Relaxed crystal structures

La27BiAs26 (Pm-3m), relaxed in r2SCAN+rVV10:
{"group": "Pm-3m", "cell": {"a": 11.212}, "sites": [["Bi", "1a", 0, 0, 0], ["As", "6e", 0.3336, 0, 0], ["As", "12i", 0, 0.334, 0.334], ["As", "8g", 0.3342, 0.3342, 0.3342], ["La", "8g", 0.1736, 0.1736, 0.1736], ["La", "12j", 0.5, 0.1658, 0.1658], ["La", "6f", 0.1658, 0.5, 0.5], ["La", "1b", 0.5, 0.5, 0.5]]}

La27As26I (Pm-3m), relaxed in r2SCAN+rVV10:
{"group": "Pm-3m", "cell": {"a": 11.204}, "sites": [["I", "1a", 0, 0, 0], ["As", "6e", 0.3271, 0, 0], ["As", "12i", 0, 0.3343, 0.3343], ["As", "8g", 0.3341, 0.3341, 0.3341], ["La", "8g", 0.1757, 0.1757, 0.1757], ["La", "12j", 0.5, 0.1653, 0.1653], ["La", "6f", 0.1663, 0.5, 0.5], ["La", "1b", 0.5, 0.5, 0.5]]}

BaLa27As26 (Pm-3m), relaxed in r2SCAN+rVV10:
{"group": "Pm-3m", "cell": {"a": 11.213}, "sites": [["Ba", "1a", 0, 0, 0], ["As", "6e", 0.3015, 0, 0], ["As", "12i", 0, 0.3355, 0.3355], ["As", "8g", 0.3363, 0.3363, 0.3363], ["La", "8g", 0.1843, 0.1843, 0.1843], ["La", "12j", 0.5, 0.1664, 0.1664], ["La", "6f", 0.1648, 0.5, 0.5], ["La", "1b", 0.5, 0.5, 0.5]]}

CsLa27As26 (Pm-3m), relaxed in r2SCAN+rVV10:
{"group": "Pm-3m", "cell": {"a": 11.212}, "sites": [["Cs", "1a", 0, 0, 0], ["As", "6e", 0.3132, 0, 0], ["As", "12i", 0, 0.3353, 0.3353], ["As", "8g", 0.3356, 0.3356, 0.3356], ["La", "8g", 0.183, 0.183, 0.183], ["La", "12j", 0.5, 0.165, 0.165], ["La", "6f", 0.1652, 0.5, 0.5], ["La", "1b", 0.5, 0.5, 0.5]]}

La27AcAs26 (Pm-3m), no spin, relaxed in r2SCAN+rVV10:
{"group": "Pm-3m", "cell": {"a": 11.224}, "sites": [["Ac", "1a", 0, 0, 0], ["As", "6e", 0.2906, 0, 0], ["As", "12i", 0, 0.3355, 0.3355], ["As", "8g", 0.3369, 0.3369, 0.3369], ["La", "8g", 0.185, 0.185, 0.185], ["La", "12j", 0.5, 0.1683, 0.1683], ["La", "6f", 0.1646, 0.5, 0.5], ["La", "1b", 0.5, 0.5, 0.5]]}

BaLa26HfAs26 (Pm-3m), relaxed in r2SCAN+rVV10:
{"group": "Pm-3m", "cell": {"a": 11.159}, "sites": [["Ba", "1a", 0, 0, 0], ["As", "6e", 0.3011, 0, 0], ["As", "12i", 0, 0.3354, 0.3354], ["As", "8g", 0.3418, 0.3418, 0.3418], ["La", "8g", 0.1864, 0.1864, 0.1864], ["La", "12j", 0.5, 0.165, 0.165], ["La", "6f", 0.1727, 0.5, 0.5], ["Hf", "1b", 0.5, 0.5, 0.5]]}

BaLa24As23 (I4/mmm), relaxed in r2SCAN+rVV10:
{"group": "I4/mmm", "cell": {"a": 10.606, "c": 22.421}, "sites": [["Ba", "2a", 0, 0, 0], ["As", "8h", 0.2227, 0.2227, 0], ["As", "4c", 0, 0.5, 0], ["As", "2b", 0, 0, 0.5], ["As", "4e", 0, 0, 0.1479], ["As", "4e", 0, 0, 0.3343], ["As", "16m", 0.2552, 0.2552, 0.1666], ["As", "8g", 0, 0.5, 0.1727], ["La", "16n", 0, 0.2772, 0.0947], ["La", "16n", 0, 0.2488, 0.2583], ["La", "16n", 0, 0.2431, 0.4201]]}

La24AcAs23 (I4/mmm), relaxed in r2SCAN+rVV10:
{"group": "I4/mmm", "cell": {"a": 10.633, "c": 22.415}, "sites": [["Ac", "2a", 0, 0, 0], ["As", "8h", 0.2145, 0.2145, 0], ["As", "4c", 0, 0.5, 0], ["As", "2b", 0, 0, 0.5], ["As", "4e", 0, 0, 0.1421], ["As", "4e", 0, 0, 0.3332], ["As", "16m", 0.2552, 0.2552, 0.1663], ["As", "8g", 0, 0.5, 0.1736], ["La", "16n", 0, 0.2792, 0.0949], ["La", "16n", 0, 0.2499, 0.2591], ["La", "16n", 0, 0.2423, 0.4198]]}

BaLa16As15 (Fm-3m), no spin, relaxed in r2SCAN+rVV10:
{"group": "Fm-3m", "cell": {"a": 14.994}, "sites": [["Ba", "4a", 0, 0, 0], ["As", "24e", 0.2245, 0, 0], ["As", "24d", 0, 0.25, 0.25], ["As", "8c", 0.25, 0.25, 0.25], ["As", "4b", 0.5, 0.5, 0.5], ["La", "32f", 0.1376, 0.1376, 0.1376], ["La", "32f", 0.3786, 0.3786, 0.3786]]}

CsBaLa32As30 (P422), relaxed in r2SCAN:
{"group": "P422", "cell": {"a": 10.724, "c": 15.147}, "sites": [["Ba", "1a", 0, 0, 0], ["Cs", "1d", 0.5, 0.5, 0.5], ["As", "1b", 0, 0, 0.5], ["As", "1c", 0.5, 0.5, 0], ["As", "2e", 0.5, 0, 0], ["As", "2f", 0.5, 0, 0.5], ["As", "4i", 0, 0.5, 0.252], ["As", "2g", 0, 0, 0.2194], ["As", "2h", 0.5, 0.5, 0.2639], ["As", "4j", 0.2228, 0.2228, 0], ["As", "4k", 0.2685, 0.2685, 0.5], ["As", "8p", 0.2452, 0.7474, 0.251], ["La", "8p", 0.0252, 0.2769, 0.139], ["La", "8p", 0.5268, 0.7729, 0.6381], ["La", "8p", 0.0389, 0.244, 0.6173], ["La", "8p", 0.5454, 0.741, 0.1186]]}

La24AcAs23 (I422), relaxed in r2SCAN+rVV10:
{"group": "I422", "cell": {"a": 10.651, "c": 22.622}, "sites": [["Ac", "2a", 0, 0, 0], ["As", "8g", 0.2164, 0.2164, 0], ["As", "4c", 0, 0.5, 0], ["As", "2b", 0, 0, 0.5], ["As", "4e", 0, 0, 0.1374], ["As", "4e", 0, 0, 0.3356], ["As", "16k", 0.2507, 0.2451, 0.1702], ["As", "8f", 0, 0.5, 0.1725], ["La", "16k", 0.0237, 0.281, 0.0946], ["La", "16k", 0.0048, 0.251, 0.2598], ["La", "16k", 0.9487, 0.24, 0.4216]]}

RaLa24As23 (I422), relaxed in r2SCAN:
{"group": "I422", "cell": {"a": 10.71, "c": 22.706}, "sites": [["Ra", "2a", 0, 0, 0], ["As", "8g", 0.2232, 0.2232, 0], ["As", "4c", 0, 0.5, 0], ["As", "2b", 0, 0, 0.5], ["As", "4e", 0, 0, 0.1461], ["As", "4e", 0, 0, 0.3361], ["As", "16k", 0.2527, 0.2477, 0.1702], ["As", "8f", 0, 0.5, 0.172], ["La", "16k", 0.0271, 0.2803, 0.0949], ["La", "16k", 0.0042, 0.2494, 0.2589], ["La", "16k", 0.9499, 0.2404, 0.4212]]}

RaLa24As23 (I422), relaxed in r2SCAN+rVV10:
{"group": "I422", "cell": {"a": 10.648, "c": 22.579}, "sites": [["Ra", "2a", 0, 0, 0], ["As", "8g", 0.2238, 0.2238, 0], ["As", "4c", 0, 0.5, 0], ["As", "2b", 0, 0, 0.5], ["As", "4e", 0, 0, 0.1473], ["As", "4e", 0, 0, 0.336], ["As", "16k", 0.2529, 0.248, 0.1699], ["As", "8f", 0, 0.5, 0.1721], ["La", "16k", 0.0259, 0.2801, 0.0948], ["La", "16k", 0.004, 0.2488, 0.2583], ["La", "16k", 0.9527, 0.2409, 0.421]]}

RaLa24As23 (C2), relaxed in r2SCAN+rVV10:
{"group": "I2", "cell": {"a": 11.073, "b": 10.672, "c": 22.698, "beta": 85.43}, "sites": [["Ra", "2a", 0, 0.0096, 0], ["As", "4c", 0.2015, 0.2503, -0.001], ["As", "4c", 0.2353, 0.8, -0.0002], ["As", "2a", 0, 0.5127, 0], ["As", "2b", 0.5, 0.0163, 0], ["As", "2b", 0.5, 0.5098, 0], ["As", "4c", -0.0394, -0.0274, 0.1486], ["As", "4c", 0.0502, -0.0323, 0.3413], ["As", "4c", 0.2209, 0.2151, 0.1695], ["As", "4c", 0.7502, 0.2441, 0.1789], ["As", "4c", 0.711, 0.6987, 0.1675], ["As", "4c", 0.2605, 0.7364, 0.1736], ["As", "4c", -0.0052, 0.5125, 0.1687], ["As", "4c", 0.4874, 0.009, 0.1636], ["La", "4c", -0.0026, 0.2927, 0.0958], ["La", "4c", 0.7056, 0.0483, 0.0817], ["La", "4c", 0.9331, 0.7182, 0.0897], ["La", "4c", 0.2433, 0.9676, 0.1051], ["La", "4c", 0.0038, 0.1544, 0.2495], ["La", "4c", 0.7055, -0.0416, 0.2369], ["La", "4c", 1.0113, 0.7484, 0.2586], ["La", "4c", 0.2939, -0.0393, 0.2656], ["La", "4c", 0.9841, 0.26, 0.4151], ["La", "4c", 0.8048, 0.9527, 0.4036], ["La", "4c", 0.0899, 0.7527, 0.4281], ["La", "4c", 0.2615, 0.0595, 0.4313]]}

RaLa24As23 (P4/nnc), relaxed in r2SCAN+rVV10:
{"group": "P4/nnc", "origin": 1, "cell": {"a": 10.651, "c": 22.609}, "sites": [["Ra", "2a", 0, 0, 0], ["As", "8h", 0.2255, 0.2255, 0], ["As", "4c", 0.5, 0, 0], ["As", "2b", 0, 0, 0.5], ["As", "4e", 0, 0, 0.1476], ["As", "4e", 0, 0, 0.3347], ["As", "16k", 0.2564, 0.2441, 0.1679], ["As", "8g", 0.5, 0, 0.1723], ["La", "16k", 0.0263, 0.2799, 0.0945], ["La", "16k", 0.9705, 0.2489, 0.2579], ["La", "16k", 0.0428, 0.2411, 0.4211]]}
